Relaxed structures from a DFT study of the surface groups on Si0.5Ge0.5(100)-(2×1), with one Cl on each dimer atom

They can include metastable forms, forms that only their symmetry keeps from distorting, and reference structures, such as a clean host or a free molecule. Many lattices were held, and may come from another functional. Learned potentials proposed many of the starting structures, and made any amorphous part.

A slab (8 Cl, 28 Ge, 16 H and 28 Si atoms), relaxed in r2SCAN+rVV10 with the first 32 atoms held:
80
Lattice="11.0667 0 0 0 11.0667 0 0 0 21" pbc="T T F"
H 3.593 6.367 4.75
H 3.596 0.844 4.758
H 9.13 0.837 4.755
H 4.705 1.918 4.763
H 10.255 1.961 4.777
H 0.814 3.579 4.785
H 6.37 3.603 4.763
H 1.926 4.693 4.769
H 7.489 4.716 4.789
H 9.122 6.337 4.789
H 4.722 7.495 4.777
H 10.248 7.492 4.79
H 0.82 9.111 4.792
H 6.348 9.117 4.79
H 1.931 10.231 4.762
H 7.464 10.232 4.759
Ge 2.767 0 5.704
Ge 8.3 0 5.704
Si 0 2.767 5.704
Ge 5.533 2.767 5.704
Ge 2.767 5.533 5.704
Si 8.3 5.533 5.704
Si 0 8.3 5.704
Si 5.533 8.3 5.704
Si 1.383 1.383 7.087
Ge 6.917 1.383 7.087
Si 4.15 4.15 7.087
Ge 9.683 4.15 7.087
Si 1.383 6.917 7.087
Si 6.917 6.917 7.087
Ge 4.15 9.683 7.087
Ge 9.683 9.683 7.087
Si 2.723 2.806 8.417
Si 0.05 5.513 8.448
Si 8.256 8.3 8.432
Ge 0.002 0.045 8.51
Ge 8.331 2.744 8.534
Ge 5.536 5.534 8.47
Ge 2.753 8.281 8.489
Si 5.546 11.048 8.463
Ge 4.111 1.383 9.74
Ge 9.659 6.896 9.74
Si 6.937 4.166 9.818
Si 1.401 9.703 9.816
Si 1.365 4.124 9.871
Ge 6.904 9.664 9.911
Si 9.716 1.401 9.972
Ge 4.164 6.924 9.964
Ge 5.535 2.775 11.124
Si 8.278 5.541 11.131
Ge 11.053 8.322 11.122
Si 2.767 11.055 11.133
Si 0.036 2.764 11.319
Ge 2.727 5.491 11.344
Si 5.537 8.307 11.39
Ge 8.337 11.06 11.37
Si 1.433 1.295 12.579
Ge 9.654 4.226 12.619
Si 6.97 6.847 12.606
Si 4.102 9.768 12.604
Ge 6.831 1.415 12.684
Ge 4.216 4.1 12.692
Ge 1.295 6.963 12.676
Si 9.772 9.628 12.656
Ge 8.814 7.777 13.849
Si 0.479 10.609 13.836
Si 5.01 0.444 13.886
Ge 3.265 2.182 13.872
Ge 7.758 3.326 13.891
Si 6.038 5.097 13.882
Si 10.55 6.034 13.908
Ge 2.246 8.879 13.852
Cl 11.047 0.072 15.748
Cl 11.015 5.535 15.834
Cl 5.556 5.628 15.797
Cl 5.496 10.996 15.803
Cl 2.708 2.686 15.901
Cl 8.269 2.845 15.938
Cl 8.259 8.312 15.873
Cl 2.755 8.396 15.9

A slab (8 Cl, 28 Ge, 16 H and 28 Si atoms), relaxed in rev-vdW-DF2 with the first 32 atoms held:
80
Lattice="11.0667 0 0 0 11.0667 0 0 0 21" pbc="T T F"
H 3.593 6.367 4.75
H 3.596 0.844 4.758
H 9.13 0.837 4.755
H 4.705 1.918 4.763
H 10.255 1.961 4.777
H 0.814 3.579 4.785
H 6.37 3.603 4.763
H 1.926 4.693 4.769
H 7.489 4.716 4.789
H 9.122 6.337 4.789
H 4.722 7.495 4.777
H 10.248 7.492 4.79
H 0.82 9.111 4.792
H 6.348 9.117 4.79
H 1.931 10.231 4.762
H 7.464 10.232 4.759
Ge 2.767 0 5.704
Ge 8.3 0 5.704
Si 0 2.767 5.704
Ge 5.533 2.767 5.704
Ge 2.767 5.533 5.704
Si 8.3 5.533 5.704
Si 0 8.3 5.704
Si 5.533 8.3 5.704
Si 1.383 1.383 7.087
Ge 6.917 1.383 7.087
Si 4.15 4.15 7.087
Ge 9.683 4.15 7.087
Si 1.383 6.917 7.087
Si 6.917 6.917 7.087
Ge 4.15 9.683 7.087
Ge 9.683 9.683 7.087
Si 2.72 2.808 8.428
Si 8.252 8.292 8.45
Ge 0.008 0.048 8.545
Si 0.058 5.514 8.468
Ge 5.543 5.528 8.498
Ge 2.746 8.28 8.521
Si 5.545 11.048 8.488
Ge 8.333 2.744 8.575
Ge 4.104 1.385 9.785
Ge 9.657 6.889 9.785
Si 1.362 4.116 9.897
Si 6.942 4.17 9.883
Si 1.406 9.708 9.879
Si 9.726 1.405 10.03
Ge 4.17 6.924 10.02
Ge 6.903 9.658 9.954
Ge 5.537 2.774 11.207
Si 8.275 5.543 11.213
Ge 11.051 8.323 11.2
Si 2.772 11.052 11.212
Si 0.051 2.765 11.374
Ge 2.719 5.476 11.404
Ge 8.347 11.057 11.44
Si 5.541 8.31 11.469
Si 1.433 1.298 12.66
Ge 9.667 4.221 12.712
Si 6.97 6.853 12.696
Si 4.109 9.767 12.693
Ge 6.838 1.404 12.798
Ge 4.211 4.104 12.806
Ge 1.302 6.956 12.782
Si 9.772 9.63 12.758
Si 0.475 10.623 13.938
Si 5.008 0.428 14.007
Ge 3.255 2.173 13.995
Ge 7.766 3.327 14.023
Si 6.042 5.116 14.001
Si 10.549 6.033 14.034
Ge 8.806 7.786 13.968
Ge 2.256 8.889 13.968
Cl 11.026 0.11 15.858
Cl 5.545 5.675 15.922
Cl 5.501 10.963 15.935
Cl 2.678 2.685 16.035
Cl 11.025 5.518 15.97
Cl 8.229 8.339 15.999
Cl 2.77 8.4 16.032
Cl 8.282 2.843 16.087

A slab (8 Cl, 28 Ge, 16 H and 28 Si atoms), relaxed in PBEsol with the first 32 atoms held:
80
Lattice="11.0667 0 0 0 11.0667 0 0 0 21" pbc="T T F"
H 3.593 6.367 4.75
H 3.596 0.844 4.758
H 9.13 0.837 4.755
H 4.705 1.918 4.763
H 10.255 1.961 4.777
H 0.814 3.579 4.785
H 6.37 3.603 4.763
H 1.926 4.693 4.769
H 7.489 4.716 4.789
H 9.122 6.337 4.789
H 4.722 7.495 4.777
H 10.248 7.492 4.79
H 0.82 9.111 4.792
H 6.348 9.117 4.79
H 1.931 10.231 4.762
H 7.464 10.232 4.759
Ge 2.767 0 5.704
Ge 8.3 0 5.704
Si 0 2.767 5.704
Ge 5.533 2.767 5.704
Ge 2.767 5.533 5.704
Si 8.3 5.533 5.704
Si 0 8.3 5.704
Si 5.533 8.3 5.704
Si 1.383 1.383 7.087
Ge 6.917 1.383 7.087
Si 4.15 4.15 7.087
Ge 9.683 4.15 7.087
Si 1.383 6.917 7.087
Si 6.917 6.917 7.087
Ge 4.15 9.683 7.087
Ge 9.683 9.683 7.087
Si 2.719 2.81 8.415
Si 8.254 8.298 8.434
Ge 0.003 0.046 8.52
Ge 8.333 2.742 8.546
Si 0.054 5.513 8.45
Ge 5.539 5.531 8.477
Ge 2.751 8.28 8.498
Si 5.546 11.047 8.468
Ge 4.107 1.385 9.747
Ge 9.658 6.893 9.748
Si 6.94 4.167 9.836
Si 1.403 9.706 9.833
Si 1.364 4.122 9.873
Ge 6.904 9.662 9.92
Si 9.721 1.403 9.988
Ge 4.166 6.922 9.98
Ge 5.535 2.774 11.147
Ge 11.051 8.322 11.143
Si 8.277 5.542 11.155
Si 2.77 11.055 11.153
Si 0.044 2.766 11.327
Ge 2.723 5.484 11.358
Si 5.54 8.308 11.407
Ge 8.342 11.059 11.387
Si 1.432 1.297 12.593
Ge 9.661 4.224 12.639
Si 6.969 6.851 12.624
Si 4.107 9.768 12.619
Ge 6.836 1.411 12.714
Ge 4.213 4.099 12.724
Ge 1.298 6.963 12.704
Si 9.772 9.629 12.683
Si 5.005 0.44 13.91
Ge 3.263 2.171 13.897
Ge 7.761 3.33 13.918
Si 6.046 5.1 13.905
Si 10.542 6.04 13.934
Ge 8.81 7.781 13.874
Ge 2.252 8.89 13.872
Si 0.485 10.611 13.852
Cl 0.001 0.068 15.776
Cl 5.578 5.629 15.83
Cl 5.474 10.991 15.837
Cl 2.711 2.655 15.932
Cl 10.994 5.547 15.87
Cl 8.259 8.305 15.9
Cl 2.752 8.428 15.927
Cl 8.262 2.868 15.971
